Relaxed structures from a DFT study of the 180° domain wall on (11-20) in wurtzite Zn0.750Cd0.250O

They can include metastable forms and reference structures, such as a clean host or a free molecule. Learned potentials proposed many of the starting structures, and made any amorphous part.

The alloy with the wall at one place (30 Cd, 120 O and 90 Zn atoms), relaxed in r2SCAN+rVV10:
240
Lattice="10.6408 0 -0.0159 0 11.4837 -0.0032 -0.0395 2.8636 25.0116" pbc="T T T"
O 2.771 3.192 0.821
O 0.157 5.05 0.821
Zn 10.42 8.817 0.842
O 0.281 10.693 0.755
Zn 2.302 10.785 0.846
Cd 7.754 10.853 0.843
O 8.119 3.147 0.862
Zn 10.194 3.2 0.889
Cd 5.048 3.261 0.868
Zn 2.186 5.043 0.929
Zn 7.654 5.045 0.882
O 5.644 5.311 0.915
O 2.857 8.924 0.869
Zn 4.873 8.876 0.905
O 8.431 8.851 1.02
O 5.482 10.7 1.011
O 2.807 0.359 2.44
O 0.355 7.781 2.405
Zn 4.817 0.292 2.487
Cd 10.421 0.369 2.503
Zn 2.269 2.28 2.478
O 8.337 5.803 2.534
Zn 10.292 5.946 2.494
Zn 4.809 6.003 2.509
Zn 2.325 7.89 2.457
O 5.29 7.91 2.538
O 8.262 0.494 2.582
O 5.594 2.082 2.607
Zn 7.573 2.294 2.566
O 0.303 2.48 2.556
O 2.835 5.965 2.563
Cd 7.463 7.787 2.608
O 5.644 4.92 3.921
O 2.915 3.149 4.144
Zn 4.898 3.112 4.128
Zn 4.807 8.941 4.138
O 2.815 8.963 4.065
O 5.275 10.834 4.146
Zn 2.366 10.898 4.147
O 8.251 3.148 4.21
Zn 10.225 3.201 4.221
Zn 2.165 4.983 4.162
Zn 7.61 5.003 4.174
O 0.195 5.098 4.23
Cd 10.337 8.882 4.156
Cd 7.458 10.869 4.245
O 8.183 8.85 4.344
O 0.405 10.923 4.388
O 5.617 7.98 5.634
Cd 4.934 5.932 5.703
O 2.945 11.909 5.739
O 0.279 2.257 5.846
Zn 2.26 2.272 5.805
O 5.57 2.263 5.769
Zn 7.557 2.268 5.838
O 8.142 5.982 5.819
Zn 4.909 11.893 5.762
O 2.765 5.764 5.857
Zn 10.147 5.944 5.874
Cd 2.194 7.857 5.854
Zn 7.603 7.888 5.914
O 8.287 11.937 5.945
Zn 10.238 11.869 5.88
O 0.021 7.82 6.063
O 5.696 10.967 7.275
Zn 4.885 3.142 7.401
O 8.265 3.2 7.41
O 2.889 3.116 7.512
Zn 10.222 3.14 7.463
O 5.65 4.938 7.47
O 0.162 5.029 7.529
Zn 2.139 4.966 7.532
Zn 7.609 5.041 7.494
Cd 5.035 8.925 7.49
Cd 2.142 10.835 7.453
O 10.606 10.785 7.51
Zn 7.667 10.871 7.462
O 8.068 8.909 7.558
Zn 10.075 8.882 7.577
O 2.863 8.801 7.683
O 5.677 2.289 8.96
Zn 7.634 2.266 9.024
O 0.191 2.188 9.102
O 8.217 6.037 9.082
Zn 10.207 6.025 9.127
Cd 4.879 11.778 9.113
O 8.205 11.872 9.067
Zn 2.167 2.245 9.156
O 2.643 5.971 9.174
Cd 4.828 6.012 9.158
O 0.132 7.923 9.183
Zn 2.101 7.879 9.221
Zn 7.586 7.888 9.204
Zn 10.182 11.801 9.159
O 2.704 11.859 9.301
O 5.628 8.021 9.368
O 8.319 3.244 10.567
Zn 10.331 3.181 10.712
Zn 7.729 5.087 10.741
Cd 4.884 3.112 10.776
O 2.614 3.187 10.824
O 5.75 5.045 10.837
O 0.091 5.095 10.806
Zn 2.115 5.063 10.836
O 8.293 8.713 10.806
O 2.658 8.872 10.82
Zn 4.706 8.896 10.826
Zn 10.296 8.89 10.811
Cd 7.553 10.709 10.77
O 0.094 10.798 10.775
Zn 2.17 10.763 10.812
O 5.298 10.713 10.923
Zn 2.633 2.143 12.527
O 10.439 2.218 12.472
Cd 8.168 2.303 12.495
O 7.871 5.928 12.544
Zn 8.297 7.827 12.538
O 2.211 11.711 12.538
Zn 0.193 11.781 12.5
O 4.633 1.985 12.582
Zn 0.119 6.021 12.56
O 2.178 6.037 12.552
Zn 2.703 7.914 12.577
O 10.326 7.924 12.555
O 4.692 8.059 12.572
Zn 5.328 11.681 12.603
O 7.306 11.861 12.574
Cd 5.62 6.148 12.673
O 7.361 8.706 14
O 10.237 10.712 13.997
Zn 2.882 10.809 14.146
Cd 5.447 3.095 14.218
Zn 0.21 3.201 14.171
O 2.196 3.178 14.151
Zn 2.753 5.077 14.172
O 10.249 5.092 14.201
Zn 0.281 8.882 14.174
O 2.251 8.927 14.213
Zn 5.392 8.901 14.164
Cd 8.067 10.751 14.226
O 7.611 3.232 14.347
O 4.702 5.108 14.316
Zn 8.268 5.062 14.267
O 4.886 10.795 14.298
O 4.806 7.83 15.704
O 2.297 11.874 15.68
Zn 2.841 2.266 15.793
O 10.118 2.39 15.804
O 2.191 6.007 15.83
Zn 2.822 7.87 15.793
Cd 8.186 7.899 15.845
O 10.362 7.949 15.814
Cd 0.13 11.805 15.825
Zn 8.153 2.255 15.948
O 7.431 5.865 15.865
Zn 0.23 6.028 15.854
Zn 5.449 5.978 15.883
Zn 5.514 11.803 15.893
O 7.53 11.863 16.024
O 4.801 2.138 16.07
O 2.093 3.286 17.302
Zn 5.555 3.237 17.502
O 7.538 3.218 17.55
Zn 0.133 3.258 17.461
Zn 2.837 5.108 17.464
O 4.822 5.074 17.511
Zn 8.158 5.081 17.521
O 10.141 5.143 17.456
O 2.17 8.652 17.482
Cd 5.522 8.78 17.514
Cd 2.763 10.745 17.481
O 4.93 10.834 17.458
Zn 0.193 8.813 17.551
O 10.235 10.704 17.627
Zn 8.237 10.843 17.571
O 7.703 8.96 17.689
O 10.238 2.229 19.082
Cd 2.78 2.325 19.125
Zn 8.232 2.307 19.148
Zn 0.204 5.967 19.133
O 7.48 6.026 19.13
O 7.707 11.918 19.096
O 4.941 2.48 19.176
O 2.182 5.899 19.18
Zn 5.484 5.909 19.166
O 4.696 7.691 19.185
Zn 2.74 7.806 19.162
Zn 8.28 7.839 19.202
O 10.259 7.869 19.189
Zn 0.157 11.8 19.201
Cd 5.522 11.893 19.235
O 2.124 11.754 19.29
O 10.065 4.98 20.625
O 2.183 8.912 20.701
Zn 0.122 3.148 20.788
O 7.54 3.193 20.776
Zn 2.901 5.045 20.838
Zn 8.103 5.081 20.76
Cd 5.501 8.81 20.835
Zn 0.203 8.909 20.803
Zn 5.558 3.226 20.853
O 4.897 5.091 20.863
O 7.682 8.697 20.851
Zn 2.749 10.802 20.871
O 4.724 10.819 20.95
Cd 8.213 10.792 20.864
O 10.389 10.833 20.852
O 2.07 3.259 20.962
O 4.709 13.622 22.243
Zn 2.75 13.686 22.45
O 10.182 13.675 22.433
Zn 8.187 13.767 22.404
Cd 0.081 5.949 22.48
O 2.244 5.877 22.479
Zn 5.594 5.999 22.486
O 7.608 5.976 22.466
Zn 8.234 7.855 22.527
O 10.221 8.082 22.481
Zn 0.254 11.809 22.503
O 2.233 11.777 22.534
Zn 5.375 11.803 22.502
O 7.34 11.995 22.456
Cd 2.834 7.947 22.558
O 5.005 7.846 22.711
O 7.534 3.234 23.959
O 4.787 5.108 23.998
Cd 5.295 3.046 24.103
Zn 0.193 3.099 24.088
O 2.259 3.134 24.132
Zn 2.786 5.026 24.135
Zn 8.129 5.047 24.14
O 7.582 8.741 24.121
Zn 2.811 10.836 24.149
Cd 8.097 10.823 24.091
O 10.347 10.834 24.078
Zn 0.172 8.958 24.152
Zn 5.551 8.986 24.163
O 4.901 10.832 24.15
O 10.149 4.91 24.293
O 2.194 9.016 24.324

The alloy with the wall at one place (30 Cd, 120 O and 90 Zn atoms), relaxed in r2SCAN+rVV10:
240
Lattice="10.6408 0 0 0 11.4837 0 -0.0768 2.8566 25.0123" pbc="T T T"
O 2.775 3.194 0.822
O 0.16 5.055 0.824
O 0.283 10.696 0.756
Cd 7.756 10.855 0.843
O 8.125 3.152 0.86
Zn 10.198 3.204 0.906
Cd 5.052 3.268 0.86
Zn 2.189 5.045 0.933
Zn 7.659 5.052 0.885
O 5.649 5.317 0.914
Zn 10.422 8.82 0.86
O 2.859 8.925 0.873
Zn 4.876 8.88 0.903
Zn 2.304 10.786 0.851
O 8.432 8.852 1.021
O 5.484 10.705 1.008
O 2.806 0.361 2.446
O 0.355 7.789 2.411
Zn 4.815 0.298 2.483
Cd 10.423 0.376 2.518
Zn 2.27 2.284 2.479
O 8.341 5.81 2.537
Zn 4.811 6.01 2.506
Zn 10.296 5.952 2.512
Zn 2.325 7.895 2.462
O 5.294 7.915 2.534
O 8.265 0.502 2.578
O 5.597 2.086 2.596
Zn 7.577 2.302 2.565
O 0.305 2.488 2.561
O 2.837 5.969 2.567
Cd 7.467 7.794 2.615
O 5.645 4.926 3.916
Zn 4.9 3.118 4.114
O 2.916 3.155 4.144
Zn 4.808 8.946 4.132
O 2.816 8.963 4.074
O 5.27 10.84 4.142
O 8.254 3.159 4.209
Zn 10.227 3.212 4.241
Zn 2.17 4.992 4.172
Zn 7.611 5.013 4.177
O 0.198 5.109 4.234
Cd 10.333 8.889 4.178
Zn 2.368 10.898 4.157
Cd 7.453 10.882 4.24
O 8.18 8.863 4.351
O 0.407 10.928 4.385
O 5.616 7.987 5.629
O 5.579 2.264 5.745
Cd 4.947 5.937 5.7
O 2.942 11.909 5.75
O 0.278 2.267 5.849
Zn 2.253 2.271 5.796
Zn 7.566 2.276 5.837
O 8.131 5.997 5.824
Zn 4.906 11.903 5.759
O 2.776 5.771 5.867
Zn 10.134 5.96 5.885
Cd 2.184 7.859 5.86
Zn 7.598 7.908 5.925
O 8.298 11.946 5.934
Zn 10.248 11.876 5.892
O 0.014 7.834 6.074
O 5.707 10.963 7.254
Zn 4.858 3.127 7.369
O 8.286 3.213 7.409
Zn 7.676 10.871 7.444
O 2.871 3.123 7.507
Zn 10.245 3.143 7.5
O 5.667 4.907 7.454
O 0.15 5.039 7.516
Zn 2.126 4.971 7.54
Zn 7.625 5.051 7.508
Cd 4.964 8.955 7.455
O -0.015 10.811 7.534
Cd 2.168 10.878 7.512
O 8.091 8.924 7.568
Zn 10.097 8.907 7.614
O 2.805 8.811 7.706
O 5.634 2.261 8.897
Zn 7.622 2.288 8.986
O 8.184 11.91 9.028
O 0.206 2.215 9.127
Cd 4.793 5.995 9.073
O 8.227 6.028 9.097
Zn 10.283 6.044 9.127
Zn 10.211 11.855 9.147
Zn 2.255 2.218 9.157
O 2.531 5.973 9.188
Zn 2.098 7.874 9.241
Zn 7.597 7.859 9.158
O 0.059 7.951 9.225
O 5.598 7.961 9.238
Cd 5.043 11.724 9.167
O 2.797 11.859 9.338
O 7.659 3.281 10.677
Cd 5.396 3.123 10.849
Zn 8.282 5.091 10.837
Cd 8.054 10.742 10.838
O 10.317 10.832 10.835
Zn 0.238 3.194 10.862
O 2.262 3.172 10.89
O 10.318 5.065 10.878
Zn 0.144 8.941 10.943
O 2.17 8.884 10.937
Zn 2.829 10.718 10.936
Zn 2.676 5.081 10.974
O 4.652 5.101 11.016
O 7.57 8.667 10.951
Zn 5.535 8.813 10.975
O 4.866 10.632 11.009
O 4.678 1.984 12.524
Zn 2.715 2.147 12.515
O 10.47 2.189 12.52
Cd 8.283 2.259 12.467
O 7.792 5.915 12.549
Zn 0.163 6.028 12.535
Zn 8.273 7.834 12.549
Zn 2.785 7.936 12.542
Zn 0.292 11.736 12.459
O 2.26 11.702 12.541
O 7.295 11.834 12.517
O 2.145 6.065 12.587
Cd 5.618 6.088 12.65
O 10.24 7.929 12.55
O 4.735 8.061 12.553
Zn 5.356 11.656 12.592
O 10.264 10.703 13.996
O 2.23 3.17 14.149
O 7.37 8.71 14.052
Cd 5.467 3.075 14.204
Zn 0.248 3.204 14.192
Zn 2.771 5.078 14.188
O 10.251 5.09 14.2
Zn 0.29 8.864 14.163
O 2.262 8.911 14.207
Zn 5.403 8.884 14.189
Zn 2.899 10.793 14.173
Cd 8.088 10.756 14.202
O 7.634 3.196 14.314
Zn 8.274 5.033 14.263
O 4.714 5.085 14.34
O 4.904 10.787 14.302
O 4.802 7.813 15.713
O 2.307 11.87 15.689
Zn 2.86 2.26 15.798
O 10.137 2.386 15.824
Zn 0.232 6.013 15.846
O 2.192 5.996 15.842
Zn 2.817 7.86 15.794
O 10.38 7.939 15.824
Cd 0.137 11.795 15.81
Zn 8.168 2.253 15.936
O 7.446 5.845 15.861
Zn 5.464 5.967 15.89
Cd 8.204 7.88 15.868
Zn 5.537 11.792 15.894
O 7.554 11.854 16.009
O 4.822 2.127 16.06
O 2.108 3.277 17.306
Zn 0.148 3.25 17.467
Zn 5.566 3.228 17.497
O 7.55 3.206 17.542
Zn 2.849 5.101 17.472
O 4.834 5.064 17.519
Zn 8.17 5.069 17.523
O 10.152 5.134 17.471
O 2.18 8.649 17.486
Zn 0.204 8.808 17.548
Cd 5.532 8.771 17.513
Cd 2.775 10.74 17.488
O 4.944 10.828 17.457
O 10.248 10.7 17.637
Zn 8.251 10.837 17.563
O 7.71 8.957 17.7
O 10.248 2.223 19.101
Cd 2.793 2.319 19.132
Zn 8.242 2.301 19.145
Zn 0.214 5.963 19.131
O 7.491 6.02 19.129
O 7.719 11.912 19.089
O 4.954 2.471 19.173
O 2.191 5.894 19.184
Zn 5.495 5.904 19.17
O 4.707 7.686 19.187
Zn 2.751 7.801 19.165
Zn 8.291 7.834 19.209
O 10.269 7.865 19.203
Zn 0.166 11.793 19.198
Cd 5.535 11.885 19.235
O 2.133 11.75 19.294
O 10.075 4.977 20.641
O 2.192 8.908 20.703
Zn 0.131 3.145 20.789
Zn 5.568 3.221 20.85
O 7.55 3.189 20.772
Zn 2.91 5.042 20.842
Zn 8.113 5.077 20.76
Cd 5.51 8.807 20.836
Zn 0.213 8.905 20.803
O 4.907 5.086 20.865
O 7.69 8.694 20.855
Zn 2.757 10.798 20.875
Cd 8.222 10.789 20.86
O 10.397 10.829 20.867
O 2.079 3.256 20.965
O 4.733 10.815 20.951
O 4.717 13.62 22.241
O 10.19 13.674 22.45
Zn 8.195 13.765 22.402
Cd 0.088 5.948 22.48
O 2.251 5.875 22.48
Zn 5.603 5.999 22.486
O 7.617 5.974 22.466
Zn 8.242 7.853 22.531
O 10.229 8.081 22.499
Zn 0.261 11.807 22.502
O 2.24 11.775 22.535
Zn 5.383 11.802 22.502
O 7.348 11.993 22.452
Zn 2.758 13.684 22.454
Cd 2.842 7.945 22.563
O 5.013 7.845 22.713
O 7.542 3.234 23.957
O 4.792 5.108 23.996
Cd 5.303 3.047 24.1
Zn 0.199 3.1 24.089
O 2.266 3.132 24.136
Zn 2.791 5.024 24.137
Zn 8.136 5.048 24.141
O 7.589 8.744 24.122
Cd 8.104 10.825 24.09
O 10.354 10.837 24.096
Zn 0.178 8.96 24.154
Zn 5.558 8.989 24.162
Zn 2.815 10.836 24.152
O 4.905 10.834 24.15
O 10.157 4.912 24.312
O 2.2 9.015 24.326

The alloy with the wall at one place (30 Cd, 120 O and 90 Zn atoms), relaxed in r2SCAN+rVV10:
240
Lattice="10.6408 0 0 0 11.4837 0 -0.0768 2.8566 25.0123" pbc="T T T"
O 2.778 3.194 0.832
O 0.164 5.052 0.832
O 0.285 10.693 0.763
Cd 7.76 10.853 0.845
O 8.126 3.151 0.869
Zn 10.2 3.202 0.914
Cd 5.054 3.265 0.875
Zn 2.193 5.045 0.94
Zn 7.66 5.05 0.892
O 5.649 5.315 0.92
Zn 10.424 8.818 0.867
O 2.863 8.925 0.878
Zn 4.879 8.879 0.907
Zn 2.306 10.786 0.855
O 8.435 8.851 1.025
O 5.488 10.703 1.015
O 2.812 0.361 2.449
O 0.361 7.784 2.415
Zn 4.821 0.296 2.489
Cd 10.427 0.371 2.526
Zn 2.274 2.283 2.488
O 8.345 5.806 2.543
Zn 10.299 5.948 2.521
Zn 4.816 6.007 2.514
Zn 2.33 7.893 2.466
O 5.296 7.913 2.538
O 8.268 0.498 2.581
O 5.6 2.084 2.612
Zn 7.58 2.298 2.571
O 0.308 2.482 2.567
O 2.841 5.967 2.575
Cd 7.469 7.79 2.616
O 5.65 4.923 3.926
Zn 4.903 3.117 4.131
Zn 4.813 8.944 4.137
O 2.821 8.964 4.077
O 5.279 10.836 4.146
O 2.92 3.152 4.154
O 8.258 3.153 4.214
Zn 10.232 3.203 4.248
Zn 2.172 4.987 4.176
Zn 7.617 5.007 4.183
O 0.201 5.1 4.241
Cd 10.347 8.884 4.184
Zn 2.374 10.9 4.157
Cd 7.463 10.869 4.24
O 8.193 8.853 4.351
O 0.413 10.925 4.394
O 5.629 7.982 5.629
Cd 4.941 5.936 5.706
Zn 2.266 2.275 5.815
O 5.574 2.268 5.77
Zn 7.562 2.271 5.839
O 8.148 5.985 5.828
O 2.952 11.911 5.75
Zn 4.916 11.899 5.759
O 0.286 2.261 5.858
O 2.772 5.765 5.873
Zn 10.152 5.943 5.902
Cd 2.203 7.858 5.867
Zn 7.614 7.893 5.921
O 8.296 11.942 5.934
Zn 10.246 11.873 5.901
O 0.032 7.818 6.074
O 5.71 10.97 7.268
Zn 4.888 3.146 7.402
O 8.267 3.203 7.41
O 2.889 3.119 7.528
Zn 10.222 3.137 7.494
O 5.654 4.941 7.475
O 0.165 5.027 7.543
Zn 7.614 5.044 7.504
Cd 5.031 8.934 7.476
Cd 2.148 10.841 7.467
O 10.613 10.788 7.531
Zn 7.683 10.876 7.451
Zn 2.142 4.973 7.552
O 8.09 8.917 7.561
Zn 10.097 8.882 7.608
O 2.861 8.803 7.703
O 5.677 2.299 8.961
Zn 7.632 2.269 9.024
O 0.177 2.187 9.125
O 8.218 6.041 9.09
Cd 4.88 11.789 9.093
O 8.217 11.876 9.052
Zn 2.146 2.236 9.152
O 2.637 5.969 9.2
Cd 4.826 6.022 9.151
Zn 10.207 6.027 9.15
O 0.137 7.927 9.207
Zn 2.106 7.887 9.244
Zn 7.603 7.897 9.197
Zn 10.187 11.786 9.189
O 5.644 8.026 9.334
O 2.713 11.86 9.315
O 8.31 3.291 10.555
Cd 7.49 10.693 10.73
Cd 4.787 3.11 10.756
O 2.601 3.174 10.843
Zn 10.268 3.174 10.758
O 0.09 5.1 10.833
Zn 7.673 5.129 10.763
Zn 4.738 8.876 10.839
O 0.191 10.76 10.763
O 5.729 5.043 10.859
Zn 2.065 5.074 10.879
O 8.285 8.679 10.855
O 2.761 8.863 10.852
Zn 10.238 8.867 10.877
O 5.325 10.726 10.918
Zn 2.182 10.773 10.861
O 8.348 11.783 12.344
O 5.499 1.969 12.432
O 0.092 2.207 12.439
Cd 7.728 2.322 12.376
Zn 7.497 7.86 12.43
O 5.482 8.087 12.431
Zn 10.315 11.754 12.383
Zn 2.138 2.13 12.455
O 2.648 5.996 12.493
O 8.127 5.999 12.493
Zn 10.173 6.063 12.464
O 0.178 7.897 12.482
Zn 2.202 7.885 12.467
Zn 4.797 11.682 12.503
O 2.749 11.758 12.476
Cd 4.929 6.041 12.561
O 10.364 10.703 14.044
O 7.439 8.798 14.144
O 2.185 3.14 14.16
Zn 0.137 3.214 14.172
Zn 2.672 5.032 14.227
O 10.222 5.097 14.206
Zn 0.271 8.872 14.202
O 2.316 8.888 14.18
Zn 5.428 8.931 14.192
Zn 2.827 10.768 14.198
Cd 8.091 10.824 14.22
Cd 5.374 3.055 14.262
O 7.604 3.232 14.328
Zn 8.185 5.069 14.252
O 4.909 10.813 14.271
O 4.655 5.04 14.424
O 4.801 7.819 15.67
O 2.297 11.856 15.705
Zn 2.818 2.249 15.811
O 10.111 2.399 15.831
Zn 0.202 6.006 15.846
O 2.163 5.998 15.85
Zn 2.818 7.852 15.781
O 10.403 7.939 15.844
Cd 0.124 11.817 15.844
Zn 8.142 2.282 15.933
O 7.433 5.866 15.88
Zn 5.463 5.98 15.896
Cd 8.232 7.884 15.898
Zn 5.515 11.785 15.883
O 7.53 11.883 16.022
O 4.778 2.108 16.11
O 2.089 3.285 17.315
Zn 5.548 3.238 17.515
Zn 0.129 3.26 17.475
Zn 2.84 5.106 17.477
O 4.823 5.077 17.53
Zn 8.156 5.078 17.537
O 10.135 5.142 17.484
O 2.188 8.643 17.48
Cd 5.531 8.752 17.492
Cd 2.779 10.734 17.506
O 4.946 10.81 17.45
O 7.53 3.219 17.554
Zn 0.213 8.817 17.565
Zn 8.234 10.844 17.566
O 7.701 8.965 17.722
O 10.234 10.7 17.656
O 10.238 2.228 19.108
Cd 2.781 2.326 19.137
Zn 0.208 5.968 19.14
O 7.484 6.029 19.144
O 7.708 11.92 19.094
Zn 8.23 2.308 19.15
O 4.942 2.473 19.188
O 2.186 5.898 19.191
Zn 5.489 5.91 19.182
O 4.705 7.694 19.184
Zn 2.749 7.803 19.167
Zn 8.288 7.842 19.223
O 10.268 7.871 19.213
Zn 0.157 11.798 19.21
Cd 5.523 11.886 19.222
O 2.125 11.754 19.299
O 10.07 4.981 20.65
O 2.19 8.912 20.704
Zn 0.124 3.148 20.797
O 7.545 3.194 20.781
Zn 2.905 5.045 20.85
Zn 8.109 5.081 20.771
Cd 5.509 8.814 20.834
Zn 0.21 8.911 20.813
Zn 5.562 3.223 20.861
O 4.901 5.09 20.876
O 7.689 8.701 20.869
Zn 2.755 10.803 20.881
O 4.73 10.823 20.949
Cd 8.216 10.796 20.861
O 10.392 10.833 20.878
O 2.073 3.26 20.973
O 4.713 13.622 22.253
Zn 8.192 13.767 22.408
Cd 0.088 5.949 22.489
O 2.25 5.879 22.489
Zn 5.601 6.004 22.494
O 7.615 5.978 22.476
Zn 8.242 7.856 22.54
O 10.229 8.082 22.507
Zn 0.259 11.809 22.511
O 2.238 11.777 22.542
Zn 5.381 11.804 22.504
O 7.346 11.996 22.459
Zn 2.755 13.687 22.461
O 10.187 13.676 22.458
Cd 2.841 7.95 22.565
O 5.012 7.851 22.713
O 7.54 3.236 23.963
O 4.793 5.112 24.006
Zn 0.199 3.1 24.097
O 2.265 3.135 24.143
Cd 5.302 3.051 24.108
Zn 2.792 5.028 24.146
Zn 8.136 5.049 24.149
O 7.589 8.745 24.131
Cd 8.105 10.825 24.093
O 10.355 10.835 24.103
Zn 0.18 8.959 24.163
Zn 5.558 8.988 24.167
Zn 2.816 10.837 24.157
O 4.906 10.834 24.153
O 10.156 4.912 24.32
O 2.202 9.016 24.332

The alloy with the wall at one place (30 Cd, 120 O and 90 Zn atoms), relaxed in r2SCAN+rVV10:
240
Lattice="10.6408 0 0 0 11.4837 0 -0.0768 2.8566 25.0123" pbc="T T T"
O 2.772 3.188 0.827
O 0.16 5.048 0.828
O 0.283 10.688 0.761
O 8.123 3.144 0.873
Zn 10.196 3.198 0.914
Cd 5.048 3.257 0.875
Zn 2.19 5.04 0.935
Zn 7.654 5.041 0.896
O 5.644 5.307 0.925
Zn 10.421 8.813 0.863
O 2.857 8.918 0.876
Zn 4.872 8.873 0.914
Zn 2.304 10.781 0.853
Cd 7.753 10.846 0.851
O 8.432 8.845 1.025
O 5.481 10.697 1.019
O 2.807 0.356 2.447
O 0.356 7.778 2.41
Zn 4.816 0.29 2.496
Cd 10.42 0.367 2.522
Zn 2.269 2.278 2.485
O 8.339 5.801 2.545
Zn 10.294 5.943 2.517
Zn 4.808 6 2.517
Zn 2.325 7.888 2.466
O 5.288 7.908 2.548
O 8.261 0.492 2.586
O 5.594 2.079 2.615
Zn 7.573 2.291 2.575
O 0.303 2.478 2.567
O 2.835 5.962 2.571
Cd 7.461 7.783 2.611
O 5.644 4.918 3.929
Zn 4.896 3.111 4.135
Zn 4.806 8.94 4.148
O 2.814 8.96 4.076
O 2.913 3.149 4.151
O 8.251 3.147 4.216
Zn 10.224 3.198 4.247
Zn 2.164 4.984 4.171
Zn 7.61 5.001 4.183
O 0.194 5.094 4.237
Cd 10.335 8.88 4.174
O 5.272 10.832 4.156
Zn 2.364 10.896 4.153
Cd 7.456 10.865 4.247
O 8.182 8.847 4.347
O 0.404 10.921 4.39
O 5.615 7.985 5.65
Cd 4.933 5.937 5.704
O 2.944 11.91 5.742
Zn 2.257 2.273 5.812
O 5.566 2.261 5.774
Zn 7.553 2.266 5.841
O 8.14 5.983 5.826
Zn 4.908 11.891 5.773
O 0.277 2.256 5.857
O 2.764 5.765 5.866
Zn 10.145 5.941 5.894
Cd 2.196 7.858 5.87
Zn 7.602 7.89 5.919
O 8.285 11.937 5.943
Zn 10.236 11.869 5.896
O 0.023 7.816 6.062
O 5.696 10.975 7.292
Zn 4.877 3.139 7.404
O 8.26 3.199 7.411
O 2.877 3.118 7.524
Zn 10.216 3.135 7.493
O 5.647 4.936 7.469
O 0.157 5.025 7.535
Zn 2.134 4.973 7.545
Zn 7.607 5.039 7.499
Cd 5.028 8.936 7.504
Cd 2.143 10.841 7.458
O 10.607 10.784 7.524
Zn 7.67 10.874 7.463
O 8.082 8.915 7.556
Zn 10.091 8.879 7.595
O 2.858 8.806 7.702
O 5.665 2.31 8.973
Zn 7.621 2.273 9.024
O 0.16 2.184 9.128
Zn 2.131 2.234 9.149
Cd 4.833 6.026 9.141
O 8.202 6.033 9.091
Zn 10.193 6.025 9.141
Cd 4.892 11.791 9.137
O 8.201 11.875 9.067
O 2.643 5.975 9.185
O 0.15 7.919 9.184
Zn 7.596 7.893 9.189
Zn 10.176 11.784 9.177
Zn 2.121 7.893 9.254
O 2.718 11.862 9.299
O 5.639 8.032 9.373
O 8.286 3.28 10.571
Cd 4.753 3.148 10.746
O 0.185 10.762 10.747
O 2.572 3.181 10.831
Zn 10.245 3.167 10.764
O 0.078 5.09 10.811
Zn 2.044 5.081 10.844
Zn 7.647 5.123 10.767
O 8.288 8.684 10.826
Zn 10.236 8.866 10.833
Cd 7.502 10.7 10.762
Zn 2.179 10.769 10.829
O 5.702 5.077 10.886
O 2.793 8.862 10.862
Zn 4.779 8.886 10.9
O 5.334 10.744 10.97
Cd 7.596 2.282 12.35
O 5.442 1.958 12.416
O 0.194 7.875 12.431
Zn 7.543 7.864 12.444
O 8.373 11.771 12.411
Zn 10.305 11.757 12.382
O 0.095 2.225 12.47
Zn 2.1 2.174 12.485
O 2.63 6.011 12.478
O 8.168 5.985 12.489
Zn 10.156 6.023 12.471
Cd 4.807 6.139 12.537
Zn 2.151 7.93 12.5
O 5.591 8.162 12.537
O 2.726 11.772 12.452
Zn 4.708 11.665 12.57
O 0.18 10.677 13.933
O 8.279 8.78 13.986
Zn 10.277 8.818 14.048
Cd 4.96 3.103 14.145
O 2.682 3.152 14.072
Zn 10.134 3.219 14.088
Zn 2.108 4.997 14.088
O 0.077 5.082 14.11
O 2.795 8.896 14.089
Zn 4.836 8.976 14.137
Zn 2.193 10.758 14.051
Cd 7.6 10.803 14.134
O 8.093 3.248 14.224
O 5.579 5.116 14.234
Zn 7.579 5.119 14.151
O 5.344 10.849 14.239
O 4.83 7.815 15.712
O 2.221 11.856 15.665
Zn 2.754 2.219 15.817
O 2.221 5.977 15.804
Zn 2.783 7.835 15.778
O 10.422 7.941 15.825
Cd -0.022 11.771 15.801
Zn 8.121 2.296 15.941
O 10.13 2.369 15.869
Zn 0.191 6.028 15.859
Zn 5.506 6.013 15.942
Zn 5.505 11.853 15.927
O 7.528 5.915 15.959
Cd 8.175 7.939 15.959
O 7.578 11.893 16.029
O 4.784 2.155 16.086
O 2.103 3.28 17.314
Cd 2.728 10.756 17.449
Zn 0.148 3.243 17.478
Zn 5.55 3.249 17.502
Zn 2.84 5.104 17.451
O 4.825 5.086 17.512
O 10.183 5.132 17.487
O 2.195 8.644 17.47
Zn 0.215 8.805 17.543
Cd 5.48 8.804 17.519
O 4.901 10.858 17.453
O 7.531 3.23 17.552
Zn 8.207 5.075 17.566
Zn 8.229 10.862 17.584
O 10.228 10.685 17.657
O 7.657 8.999 17.767
O 10.236 2.223 19.116
Cd 2.79 2.319 19.138
Zn 0.224 5.969 19.148
O 7.69 11.932 19.108
Zn 8.23 2.313 19.151
O 4.949 2.487 19.181
O 2.2 5.895 19.177
Zn 5.498 5.911 19.176
O 7.493 6.027 19.16
O 4.707 7.691 19.199
Zn 2.752 7.803 19.162
Zn 8.284 7.841 19.233
O 10.264 7.868 19.201
Zn 0.161 11.796 19.202
Cd 5.506 11.893 19.243
O 2.128 11.748 19.287
O 10.076 4.981 20.652
O 2.184 8.906 20.697
Zn 0.126 3.146 20.798
O 7.548 3.195 20.786
Zn 2.91 5.043 20.841
Zn 8.115 5.081 20.784
Cd 5.517 8.807 20.847
Zn 0.204 8.906 20.805
Zn 5.567 3.226 20.861
O 4.906 5.091 20.87
O 7.696 8.702 20.882
Zn 2.75 10.796 20.869
Cd 8.217 10.798 20.863
O 10.393 10.829 20.871
O 2.076 3.258 20.969
O 4.725 10.812 20.958
O 4.714 13.618 22.247
Zn 8.192 13.763 22.411
Cd 0.092 5.945 22.495
O 2.254 5.873 22.483
Zn 5.598 5.998 22.496
O 7.613 5.975 22.486
O 10.232 8.077 22.504
Zn 0.258 11.805 22.506
O 2.238 11.771 22.535
Zn 5.378 11.799 22.509
O 7.342 11.993 22.462
Zn 2.755 13.682 22.456
O 10.187 13.671 22.458
Cd 2.837 7.947 22.558
Zn 8.246 7.85 22.55
O 5.007 7.844 22.721
O 7.537 3.228 23.968
O 4.793 5.103 24.006
Cd 5.298 3.04 24.11
Zn 0.198 3.095 24.096
O 2.265 3.129 24.139
Zn 2.792 5.021 24.14
O 7.585 8.74 24.138
Cd 8.103 10.819 24.093
O 10.352 10.832 24.098
Zn 8.132 5.04 24.155
Zn 0.18 8.956 24.159
Zn 5.553 8.983 24.173
Zn 2.814 10.833 24.153
O 4.904 10.83 24.159
O 10.153 4.906 24.321
O 2.201 9.011 24.328
